Relaxed structures: Pt3Mg on amorphous HfSiO4

The learned potential PET-MAD made the oxide and the electrode by melting and quenching. DFT then relaxed the atoms toward forces of 0.1 eV/Å.

A periodic stack of oxide and electrode (Hf19Mg18O76Pt53Si19), relaxed in r2SCAN:
185
Lattice="10.5 0 0 0 10.5 0 0 0 25.9587" pbc="T T T"
O 7.183 4.959 0.023
Si 6.322 6.351 0.045
Si 3.564 3.773 0.142
O 3.344 8.008 0.124
Si 6.786 3.388 0.162
Si 2.822 9.537 0.186
O 3.121 5.346 0.266
O 7.244 7.585 0.454
O 10.446 5.91 0.7
O 6.58 10.361 0.745
Si 10.342 9.846 0.865
O 3.834 0.017 1.007
Si 3.597 6.682 1.084
O 5.188 6.367 1.229
O 1.485 9.607 1.176
O 7.446 2.785 1.494
O 9.469 8.689 1.526
O 3.167 3.1 1.561
Si 5.278 0.047 1.745
O 0.06 3.213 1.745
O 10.268 0.684 1.782
Hf 7.559 8.725 2.038
Hf 0.092 5.006 2.47
O 2.827 6.949 2.461
Hf 9.029 2.266 2.562
O 5.404 9.18 2.646
O 5.327 1.312 2.723
O 8.092 10.483 3.016
Hf 1.416 0.491 3.097
Si 2.998 3.383 3.131
O 1.927 4.561 3.386
O 9.052 4.162 3.592
O 2.761 1.871 3.742
O 7.253 7.814 3.822
O 4.344 3.706 3.985
O 0.289 6.458 3.997
O 0.062 1.504 4.176
O 7.931 2.026 4.345
O 4.749 6.581 4.372
O 1.489 9.634 4.364
Si 7.826 0.408 4.544
Hf 2.534 6.566 4.464
Hf 4.956 1.67 4.613
Hf 5.107 8.664 4.65
O 6.332 0.05 5.004
O 3.947 10.494 5.216
Si 7.481 7.208 5.325
O 7.101 5.627 5.383
O 6.117 3.127 5.545
Hf 8.24 3.761 5.545
O 3.362 8.125 5.529
Hf 5.057 4.913 5.599
Si 10.286 6.535 5.563
O 8.979 10.487 5.602
Si 10.14 1.149 5.736
O 8.993 7.503 5.78
O 3.071 5.273 5.887
O 9.831 5.077 6.097
O 1.162 7.11 6.188
O 6.369 8.075 6.174
Hf 2.397 9.683 6.337
O 9.543 2.477 6.379
O 0.887 0.615 6.62
Mg 2.267 6.093 7.556
Mg 5.951 8.918 7.988
Pt 4.68 4.033 8.248
Pt 7.184 4.299 8.206
Pt 9.815 4.561 8.309
Pt 3.73 0.086 8.477
Mg 1.149 1.219 8.501
Pt 5.885 1.652 8.681
Pt 8.103 10.324 8.713
Pt 1.935 8.591 9.004
Pt 5.437 6.399 9.198
Mg 8.268 6.471 9.197
Pt 8.59 2.358 9.354
Pt 0.619 6.341 9.73
Pt 3.328 2.365 9.799
Pt 9.824 8.659 9.785
Pt 2.975 5.07 9.895
Pt 0.73 3.292 10.196
Pt 4.336 8.635 10.212
Pt 7.032 8.387 10.37
Pt 10.215 0.755 10.659
Mg 6.491 3.331 10.695
Pt 2.281 0.021 10.816
Pt 7.206 0.685 10.955
Pt 9.044 4.505 11.012
Pt 6.524 5.764 11.725
Pt 1.008 8.072 11.834
Mg 4.596 1.103 11.945
Mg 3.966 6.614 11.867
Pt 9.021 7.032 11.908
Pt 4.292 3.931 12.036
Pt 1.426 5.197 12.09
Pt 2.07 2.365 12.322
Mg 8.797 9.667 12.423
Pt 6.006 9.374 12.618
Mg 9.74 2.447 12.714
Pt 3.326 9.069 12.777
Pt 0.827 10.439 13.132
Pt 7.202 1.4 13.402
Mg 7.361 4.064 13.613
Pt 9.733 5.13 13.627
Mg 7.216 7.182 13.883
Pt 2.33 6.863 14.007
Pt 5.114 5.399 14.191
Mg 10.361 7.908 14.223
Pt 3.14 0.883 14.326
Mg 2.665 4.135 14.283
Pt 5.122 2.702 14.415
Pt 4.71 7.986 14.686
Pt 9.261 0.44 14.811
Pt 0.898 2.255 14.826
Pt 5.589 10.492 15.017
Pt 9.125 3.348 15.655
Pt 0.74 5.396 15.8
Pt 7.922 8.825 15.865
Pt 1.034 10.163 15.892
Pt 8.555 5.96 15.965
Pt 6.583 4.04 16.29
Pt 7.297 1.447 16.415
Pt 3.984 4.609 16.516
Pt 6.082 6.683 16.48
Pt 3.59 9.646 16.502
Mg 2.829 6.959 16.686
Pt 10.238 7.826 16.726
Mg 4.252 1.89 16.787
Pt 1.694 3.399 17.18
Mg 5.98 9.323 17.426
Mg 9.439 0.098 17.512
Pt 2.061 0.87 17.918
Pt 1.685 8.777 18.111
Mg 7.441 2.904 18.625
O 9.301 3.802 19.058
O 9.882 0.962 19.315
Hf 0.546 2.699 19.411
O 9.276 6.613 19.38
O 7.091 4.899 19.739
Si 8.701 5.114 19.777
O 2.227 1.524 19.933
O 6.505 2.331 20.392
O 7.752 0.082 20.555
Si 9.249 0.707 20.822
O 4.11 3.284 20.859
Si 9.877 6.807 20.915
Si 2.832 2.404 21.141
O 0.959 7.015 21.055
Hf 5.813 4.247 21.168
Si 6.552 0.949 21.258
O 9.366 5.257 21.307
O 5.152 0.163 21.427
O 9.232 2.249 21.396
O 1.489 3.387 21.367
O 9.048 7.886 21.764
O 10.075 10.307 21.834
O 4.737 5.684 22.118
O 2.038 9.396 22.311
O 6.59 7.506 22.421
O 2.913 1.6 22.562
O 7.051 4.07 22.645
Hf 2.011 7.346 22.692
O 7.157 1.262 22.78
Hf 3.807 10.234 22.866
Si 8.05 7.85 23.045
O 4.02 7.998 22.988
Si 5.241 6.893 23.053
Hf 8.53 2.957 23.168
Hf 1.325 3.369 23.488
O 1.536 5.536 23.584
Hf 0.545 10.217 23.556
O 0.203 1.728 23.676
O 7.914 9.278 23.793
O 9.952 4.162 24.035
O 0.634 7.932 23.986
O 8.587 6.723 24.062
O 5.158 10.413 24.304
Hf 6.973 0.268 24.629
O 5.532 6.494 24.592
Hf 10.331 6.101 24.725
O 2.441 10.152 24.704
O 2.687 3.185 24.896
O 7.477 2.391 24.966
O 10.001 10.138 25.304
O 5.156 3.381 25.93

A periodic stack of oxide and electrode (Hf19Mg18O76Pt53Si19), relaxed in r2SCAN:
185
Lattice="10.5 0 0 0 10.5 0 0 0 25.9884" pbc="T T T"
Si 2.323 7.402 0.017
Hf 6.235 3.267 0.1
O 4.383 10.491 0.194
O 9.478 8.442 0.285
O 6.066 6.685 0.395
O 9.71 0.864 0.518
O 6.652 9.181 0.554
Si 5.853 0.06 0.863
O 2.243 8.746 0.938
O 4.622 4.557 0.968
Hf 2.724 0.396 1.311
O 9.56 6.208 1.393
O 2.618 6.38 1.431
Si 6.242 7.873 1.47
O 0.767 3.961 1.674
O 3.252 2.183 1.799
O 7.11 4.007 1.802
Hf 2.683 4.113 1.821
Si 9.895 0.946 2.143
O 4.88 8.222 2.271
O 5.801 0.395 2.411
O 7.458 7.629 2.469
O 0.99 0.689 2.581
Hf 9.508 4.331 2.59
Hf 9.302 8.155 2.592
O 9.154 10.081 2.632
O 9.354 2.33 2.735
Hf 2.859 7.772 2.871
O 3.113 9.842 3.127
Si 6.58 4.304 3.374
O 5.684 5.696 3.535
O 0.852 7.971 3.512
O 2.887 4.428 3.724
O 5.789 3.011 3.887
O 0.024 5.322 4.016
Hf 5.207 9.876 4.022
O 8.002 4.696 4.067
Hf 2.031 0.552 4.521
O 3.797 7.226 4.538
O 9.174 8.351 4.735
Si 5.367 6.736 4.76
O 6.132 8.199 4.811
O 1.68 2.398 4.919
O 6.533 0.301 5.117
O 3.954 0.61 5.078
Si 0.269 8.317 5.057
Si 2.631 3.712 5.167
O 0.975 9.688 5.487
Si 0.317 5.438 5.58
Hf 5.562 2.096 5.703
O 3.969 3.329 5.935
Mg 7.556 9.255 5.935
O 0.608 7.035 6.04
O 1.678 4.711 6.055
O 7.112 3.164 6.182
O 5.81 6.016 6.157
O 9.626 4.853 6.51
Hf 7.556 4.916 6.723
Mg 10.284 3.538 7.927
Mg 5.255 6.752 8.055
Mg 1.13 7.199 8.215
Pt 8.779 1.298 8.324
Pt 6.202 1.315 8.441
Pt 4.896 9.453 8.357
Pt 7.48 8.948 8.534
Pt 10.102 9.349 8.609
Pt 3.575 1.224 8.734
Pt 4.782 3.67 8.694
Pt 0.868 1.112 8.94
Pt 7.628 6.327 8.983
Pt 7.53 3.606 9.138
Pt 2.152 3.33 9.245
Pt 2.355 9.386 9.165
Pt 3.199 5.711 9.52
Pt 0.496 5.236 9.944
Mg 8.318 0.115 10.469
Pt 9.876 2.828 10.482
Pt 9.509 7.507 10.487
Pt 4.404 7.898 10.472
Pt 5.733 5.196 10.66
Mg 5.093 10.495 10.743
Pt 1.769 7.424 10.985
Pt 4.434 2.515 11.061
Pt 0.342 9.844 11.156
Pt 8.452 5.101 11.351
Mg 6.899 7.722 11.446
Mg 1.935 1.499 11.506
Mg 2.545 4.416 11.698
Pt 2.91 9.538 12.11
Pt 7.015 2.811 12.158
Pt 9.28 1.275 12.577
Pt 0.158 6.032 12.592
Pt 4.056 6.365 12.609
Pt 6.924 10.456 12.65
Pt 0.487 3.292 12.915
Mg 9.462 8.629 12.968
Pt 6.633 5.756 13.249
Pt 4.372 1.003 13.285
Pt 4.649 3.682 13.427
Pt 0.834 10.438 13.711
Mg 4.751 8.73 13.755
Mg 1.721 7.855 13.922
Mg 8.57 3.892 14.004
Pt 2.22 5.119 14.238
Pt 7.233 8.304 14.178
Mg 6.622 1.761 14.577
Pt 2.465 2.403 14.6
Pt 9.015 6.382 14.568
Pt 8.678 0.004 14.871
Pt 4.626 5.647 15.238
Pt 3.065 10.23 15.32
Pt 0.378 3.746 15.661
Pt 0.655 1.137 16.069
Pt 6.403 3.875 16.201
Pt 0.688 6.385 16.18
Pt 6.815 6.532 16.214
Pt 3.083 7.513 16.15
Pt 4.453 1.804 16.34
Pt 8.744 2.311 16.303
Pt 5.436 8.734 16.31
Pt 0.931 9.032 16.562
Mg 2.883 4.139 16.734
Pt 8.851 4.951 16.789
Pt 6.725 0.413 16.855
Mg 8.967 7.882 16.868
Pt 9.29 10.376 17.434
Mg 3.406 9.656 17.878
Mg 7.289 2.63 18.395
Si 4.162 2.145 18.525
O 2.84 3.062 19.015
O 5.462 2.771 19.377
O 3.709 0.81 19.514
O 3.717 8.756 19.661
O 7.868 2.825 20.331
O 2.427 6.359 20.438
Si 3.635 7.418 20.527
O 5.096 6.715 20.64
O 0.27 2.059 20.847
Hf 2.204 2.212 20.76
Hf 6.064 3.181 21.217
Hf 4.14 10.177 21.197
O 8.65 10.407 21.487
Hf 9.008 1.852 21.636
O 2.228 0.227 21.687
O 2.146 4.019 21.745
Si 1.778 5.592 21.736
O 6.099 9.774 21.713
O 4.214 2.196 21.823
O 7.096 5.362 21.859
O 0.235 5.991 21.911
Si 5.638 6.05 22.021
O 3.421 8.211 22.001
O 4.824 4.623 22.094
O 8.118 7.838 22.194
Si 7.633 9.38 22.197
O 6.807 1.913 22.557
Hf 8.914 6.018 22.666
O 9.102 3.841 22.86
O 2.689 6.012 23.065
O 5.183 7.014 23.259
O 4.168 10.379 23.337
O 2.05 2.115 23.462
Hf 3.72 3.559 23.476
Si 3.558 7.359 23.504
Hf 2.098 10.434 23.683
Hf 5.869 0.72 23.849
O 9.16 1.5 23.81
O 7.514 9.838 23.837
O 0.261 9.773 23.977
Si 9.168 3.06 24.292
O 2.656 8.436 24.391
O 4.917 2.351 24.548
O 9.055 6.316 24.6
O 5.435 4.737 24.677
Si 1.533 2.588 24.971
O 0.091 3.272 25.026
Hf 9.223 10.172 25.046
O 7.951 3.502 25.228
O 2.623 3.733 25.293
O 3.686 6.641 25.255
O 0.921 6.787 25.491
O 1.763 1.063 25.583
O 6.653 1.166 25.912
Si 4.917 5.711 25.856
Si 9.854 6.864 25.905

A periodic stack of oxide and electrode (Hf19Mg18O76Pt53Si19), relaxed in r2SCAN:
185
Lattice="10.5 0 0 0 10.5 0 0 0 26.8836" pbc="T T T"
O 9.223 3.466 0.099
Hf 1.745 8.877 0.1
O 3.822 9.621 0.131
O 1.724 2.81 0.336
Si 8.872 8.412 0.394
O 8.376 9.986 0.554
O 5.669 7.549 0.686
O 4.225 1.499 0.888
Hf 7.531 3.946 0.948
O 1.3 10.415 1.143
Hf 0.133 4.212 1.209
O 7.188 1.888 1.442
O 2.741 7.612 1.446
Si 7.572 0.297 1.672
Hf 2.059 1.538 1.849
O 8.725 7.656 1.794
Hf 4.717 8.675 1.977
O 6.054 10.295 2.081
O 8.831 4.838 2.157
O 5.833 3.983 2.425
O 0.395 2.561 2.506
O 0.699 5.976 2.459
Hf 5.298 2.015 2.61
Si 2.05 6.868 2.767
O 8.494 0.22 3.03
O 3.363 2.605 3.015
O 3.478 9.85 3.147
O 3.264 5.999 3.396
Hf 9.11 6.488 3.363
O 5.393 7.681 3.555
O 1.48 8.2 3.606
Hf 5.248 5.537 3.855
O 1.597 0.652 4.032
O 7.216 6.141 3.993
Si 2.235 9.573 4.161
O 8.476 2.86 4.323
Hf 10.268 1.958 4.395
O 8.644 8.292 4.366
Si 8.509 9.897 4.444
O 5.135 1.536 4.506
Hf 3.122 2.289 5.029
O 1.153 3.164 5.114
O 9.874 5.707 5.134
O 9.738 0.133 5.168
O 6.051 4.085 5.172
O 7.105 9.945 5.235
Hf 6.685 7.821 5.335
Si 7.421 3.287 5.469
O 3.431 4.089 5.749
O 2.477 9.24 5.735
O 5.005 6.407 5.814
O 5.171 8.975 6.225
O 7.054 1.976 6.359
Hf 5.582 0.475 6.46
O 3.625 1.031 6.463
Si 9.02 5.672 6.524
O 8.269 4.173 6.597
Hf 1.591 4.648 6.579
O 1.955 6.621 6.589
O 7.89 6.822 6.603
Hf 3.647 7.698 6.721
Mg 4.995 4.607 6.901
Pt 9.955 0.78 7.232
Mg 2.071 0.059 7.284
O 10.168 5.605 7.699
Mg 8.062 2.548 7.964
Pt 1.097 2.629 8.138
Mg 0.942 7.197 8.399
Pt 5.516 2.618 8.913
Pt 3.042 4.442 8.928
Pt 5.477 10.399 9.109
Pt 3.74 7.18 9.217
Pt 8.1 10.052 9.164
Pt 6.334 7.882 9.293
Pt 0.282 9.713 9.301
Pt 5.649 5.276 9.377
Mg 3.151 1.831 9.57
Pt 2.917 9.669 9.629
Pt 9.646 1.619 9.727
Mg 9.775 5.128 9.705
Pt 7.691 3.68 10.227
Pt 9.209 7.777 10.155
Pt 1.082 3.306 10.697
Pt 1.696 5.861 10.745
Mg 6.907 1.256 11.1
Pt 7.443 6.147 11.183
Pt 5.011 3.516 11.373
Pt 1.116 8.341 11.379
Pt 1.377 0.652 11.508
Pt 7.019 9.058 11.512
Pt 4.256 0.619 11.597
Mg 4.429 6.094 11.694
Mg 9.433 10.139 11.854
Pt 9.404 2.515 12.104
Pt 3.698 8.532 12.081
Mg 2.789 3.684 12.789
Pt 0.312 4.663 12.825
Mg 9.582 7.084 12.809
Pt 7.239 3.997 12.89
Pt 6.319 7.229 13.291
Pt 1.939 6.675 13.384
Pt 5.282 2.052 13.557
Mg 5.43 9.835 13.659
Pt 2.721 1.25 13.812
Pt 7.795 1.274 13.766
Mg 1.677 9.328 13.85
Pt 0.04 1.012 14.016
Pt 4.976 4.828 13.976
Pt 8.155 9.093 13.982
Pt 9.126 3.55 14.614
Pt 4.106 7.469 14.66
Mg 7.554 5.699 14.977
Pt 1.315 3.244 15.058
Pt 0.11 5.753 15.307
Pt 3.927 2.727 15.764
Pt 2.884 5.267 15.809
Pt 5.793 0.83 15.879
Pt 3.516 9.844 15.866
Pt 1.711 7.739 16.015
Pt 9.203 7.871 16.139
Pt 6.134 8.744 16.056
Pt 0.395 10.019 16.219
Pt 8.339 0.121 16.271
Pt 7.368 2.82 16.475
Pt 10.022 2.105 16.701
Pt 5.395 4.664 16.675
Mg 2.118 1.314 17.048
Pt 8.965 4.83 17.137
Mg 4.321 7.18 17.22
Pt 7.042 6.572 17.322
Mg 0.999 4.343 17.634
Pt 3.425 3.281 18.215
Mg 7.745 9.007 18.152
O 0.415 4.835 19.714
O 7.372 9.418 20.045
O 8.431 3.989 20.092
O 8.54 6.725 20.201
O 2.808 3.53 20.254
Si 9.357 5.3 20.279
O 5.252 0.631 20.565
O 7.73 1.518 20.77
O 5.927 3.502 20.759
Si 1.55 4.38 20.849
Si 6.782 0.207 20.88
Hf 4.395 2.411 21.026
Si 7.483 3.105 21.036
O 2.13 5.742 21.471
Hf 7.628 7.928 21.537
O 9.767 5.331 21.862
O 0.934 3.38 21.976
O 5.991 7.142 22.275
O 1.928 8.21 22.342
O 7.021 9.966 22.382
O 7.805 3.419 22.594
O 1.952 1.106 22.773
Si 2.092 6.671 22.784
O 5.416 1.796 22.934
O 3.403 3.251 22.857
O 8.962 7.57 22.925
Si 1.857 2.683 23.1
Si 9.679 6.137 23.249
Hf 2.469 9.78 23.368
O 3.584 6.458 23.48
Si 5.216 6.495 23.549
O 4.388 9.493 23.462
O 5.834 4.925 23.595
O 0.763 6.277 23.702
Hf 5.818 0.14 23.933
Si 7.393 4.224 23.925
O 8.6 5.287 24.201
Hf 4.763 3.139 24.456
O 1.388 3.097 24.586
O 5.69 7.126 24.949
O 6.77 3.189 25.021
O 1.857 9.4 25.091
O 4.095 1.295 25.151
O 3.544 4.088 25.668
O 6.042 0.093 25.944
Si 1.97 3.827 25.942
O 7.898 7.752 26.15
Si 6.512 6.934 26.361
Si 4.561 0.474 26.528
O 1.114 5.059 26.521
O 6.802 5.375 26.685
O 10.393 8.296 26.791
